Relaxed structures: NH4At

Biaxial strain was applied to NH4At in the (001) plane. Positive strain is tensile. Indices refer to the conventional cell of the ordered crystal (Imm2). The atoms and the rest of the lattice relaxed, so that the only stress is the imposed one.

NH4At (Imm2), relaxed in PBEsol (our DFT code) (doubtful: two programs disagree under PBEsol):
{"group": "Imm2", "cell": {"a": 5.426, "b": 7.278, "c": 5.133}, "sites": [["At", "2b", 0, 0.5, 0.968], ["H", "4c", 0.157, 0, 0.1258], ["H", "4d", 0, 0.1186, 0.8936], ["N", "2a", 0, 0, 0.0058]]}

NH4At (Imm2), relaxed in N12 (VASP):
{"group": "Imm2", "cell": {"a": 5.527, "b": 7.341, "c": 5.357}, "sites": [["At", "2b", 0, 0.5, 0.9457], ["H", "4c", 0.1509, 0, 0.123], ["H", "4d", 0, 0.115, 0.9051], ["N", "2a", 0, 0, 0.0107]]}

NH4At (Imm2), relaxed in r2SCAN+D3(BJ) (our DFT code):
{"group": "Imm2", "cell": {"a": 5.347, "b": 7.353, "c": 5.078}, "sites": [["At", "2b", 0, 0.5, 0.992], ["H", "4c", 0.1569, 0, 0.1209], ["H", "4d", 0, 0.115, 0.8884], ["N", "2a", 0, 0, 0.0019]]}

NH4At (Imm2), -2% biaxial strain in the (001) plane, relaxed in r2SCAN (our DFT code) (doubtful: two programs disagree under PBEsol):
{"group": "Imm2", "cell": {"a": 5.282, "b": 7.278, "c": 5.268}, "sites": [["At", "2b", 0, 0.5, 0.9871], ["H", "4c", 0.1583, 0, 0.1179], ["H", "4d", 0, 0.1164, 0.8936], ["N", "2a", 0, 0, 0.0027]]}

NH4At (Imm2), -2% biaxial strain in the (001) plane, relaxed in PBEsol (our DFT code) (doubtful: two programs disagree under PBEsol):
{"group": "Imm2", "cell": {"a": 5.318, "b": 7.133, "c": 5.25}, "sites": [["At", "2b", 0, 0.5, 0.9685], ["H", "4c", 0.1596, 0, 0.1232], ["H", "4d", 0, 0.1213, 0.8961], ["N", "2a", 0, 0, 0.0055]]}

NH4At (Imm2), -2% biaxial strain in the (001) plane, relaxed in N12 (VASP):
{"group": "Imm2", "cell": {"a": 5.421, "b": 7.193, "c": 5.51}, "sites": [["At", "2b", 0, 0.5, 0.9434], ["H", "4c", 0.1533, 0, 0.1205], ["H", "4d", 0, 0.1177, 0.9086], ["N", "2a", 0, 0, 0.0109]]}

NH4At (Imm2), -1% biaxial strain in the (001) plane, relaxed in r2SCAN (our DFT code) (doubtful: two programs disagree under PBEsol):
{"group": "Imm2", "cell": {"a": 5.336, "b": 7.352, "c": 5.219}, "sites": [["At", "2b", 0, 0.5, 0.9866], ["H", "4c", 0.1569, 0, 0.119], ["H", "4d", 0, 0.1151, 0.8926], ["N", "2a", 0, 0, 0.0029]]}

NH4At (Imm2), -1% biaxial strain in the (001) plane, relaxed in PBEsol (our DFT code) (doubtful: two programs disagree under PBEsol):
{"group": "Imm2", "cell": {"a": 5.372, "b": 7.206, "c": 5.191}, "sites": [["At", "2b", 0, 0.5, 0.9684], ["H", "4c", 0.1583, 0, 0.1244], ["H", "4d", 0, 0.1199, 0.8948], ["N", "2a", 0, 0, 0.0056]]}

NH4At (Imm2), -1% biaxial strain in the (001) plane, relaxed in N12 (VASP):
{"group": "Imm2", "cell": {"a": 5.477, "b": 7.267, "c": 5.424}, "sites": [["At", "2b", 0, 0.5, 0.9451], ["H", "4c", 0.152, 0, 0.1218], ["H", "4d", 0, 0.1163, 0.9066], ["N", "2a", 0, 0, 0.0107]]}

NH4At (Imm2), +1% biaxial strain in the (001) plane, relaxed in r2SCAN (our DFT code) (doubtful: two programs disagree under PBEsol):
{"group": "Imm2", "cell": {"a": 5.444, "b": 7.501, "c": 5.124}, "sites": [["At", "2b", 0, 0.5, 0.0146], ["H", "4c", 0.1543, 0, 0.8788], ["H", "4d", 0, 0.1126, 0.1093], ["N", "2a", 0, 0, 0.9966]]}

NH4At (Imm2), +1% biaxial strain in the (001) plane, relaxed in PBEsol (our DFT code) (doubtful: two programs disagree under PBEsol):
{"group": "Imm2", "cell": {"a": 5.48, "b": 7.352, "c": 5.081}, "sites": [["At", "2b", 0, 0.5, 0.9674], ["H", "4c", 0.1557, 0, 0.1271], ["H", "4d", 0, 0.1173, 0.8924], ["N", "2a", 0, 0, 0.0061]]}

NH4At (Imm2), +1% biaxial strain in the (001) plane, relaxed in N12 (VASP):
{"group": "Imm2", "cell": {"a": 5.587, "b": 7.414, "c": 5.302}, "sites": [["At", "2b", 0, 0.5, 0.9447], ["H", "4c", 0.1495, 0, 0.1242], ["H", "4d", 0, 0.1138, 0.9043], ["N", "2a", 0, 0, 0.011]]}

NH4At (Imm2), +2% biaxial strain in the (001) plane, relaxed in r2SCAN (our DFT code) (doubtful: two programs disagree under PBEsol):
{"group": "Imm2", "cell": {"a": 5.498, "b": 7.575, "c": 5.077}, "sites": [["At", "2b", 0, 0.5, 0.0153], ["H", "4c", 0.153, 0, 0.8777], ["H", "4d", 0, 0.1114, 0.1102], ["N", "2a", 0, 0, 0.9964]]}

NH4At (Imm2), +2% biaxial strain in the (001) plane, relaxed in PBEsol (our DFT code) (doubtful: two programs disagree under PBEsol):
{"group": "Imm2", "cell": {"a": 5.535, "b": 7.424, "c": 5.03}, "sites": [["At", "2b", 0, 0.5, 0.9666], ["H", "4c", 0.1545, 0, 0.1282], ["H", "4d", 0, 0.1159, 0.8915], ["N", "2a", 0, 0, 0.0064]]}

NH4At (Imm2), +2% biaxial strain in the (001) plane, relaxed in N12 (VASP):
{"group": "Imm2", "cell": {"a": 5.643, "b": 7.487, "c": 5.253}, "sites": [["At", "2b", 0, 0.5, 0.9435], ["H", "4c", 0.1483, 0, 0.1254], ["H", "4d", 0, 0.1125, 0.9035], ["N", "2a", 0, 0, 0.0114]]}

NH4At (Imm2), +2% biaxial strain in the (001) plane, relaxed in r2SCAN+D3(BJ) (our DFT code):
{"group": "Imm2", "cell": {"a": 5.452, "b": 7.5, "c": 4.988}, "sites": [["At", "2b", 0, 0.5, 0.0093], ["H", "4c", 0.1543, 0, 0.8769], ["H", "4d", 0, 0.1125, 0.1134], ["N", "2a", 0, 0, 0.9976]]}

NH4At (Imm2), +2% biaxial strain in the (001) plane, other dimensions held, relaxed in r2SCAN (our DFT code) (doubtful: two programs disagree under PBEsol):
{"group": "Imm2", "cell": {"a": 5.498, "b": 7.575, "c": 5.17}, "sites": [["At", "2b", 0, 0.5, 0.02], ["H", "4c", 0.153, 0, 0.8788], ["H", "4d", 0, 0.1114, 0.1072], ["N", "2a", 0, 0, 0.9953]]}

NH4At (Imm2), +2% biaxial strain in the (001) plane, other dimensions held, relaxed in PBEsol (our DFT code) (doubtful: two programs disagree under PBEsol):
{"group": "Imm2", "cell": {"a": 5.535, "b": 7.424, "c": 5.133}, "sites": [["At", "2b", 0, 0.5, 0.9601], ["H", "4c", 0.1543, 0, 0.1273], ["H", "4d", 0, 0.1161, 0.8951], ["N", "2a", 0, 0, 0.0077]]}

NH4At (Imm2), +2% biaxial strain in the (001) plane, other dimensions held, relaxed in N12 (VASP):
{"group": "Imm2", "cell": {"a": 5.643, "b": 7.487, "c": 5.355}, "sites": [["At", "2b", 0, 0.5, 0.9369], ["H", "4c", 0.1482, 0, 0.1247], ["H", "4d", 0, 0.1126, 0.9069], ["N", "2a", 0, 0, 0.0127]]}
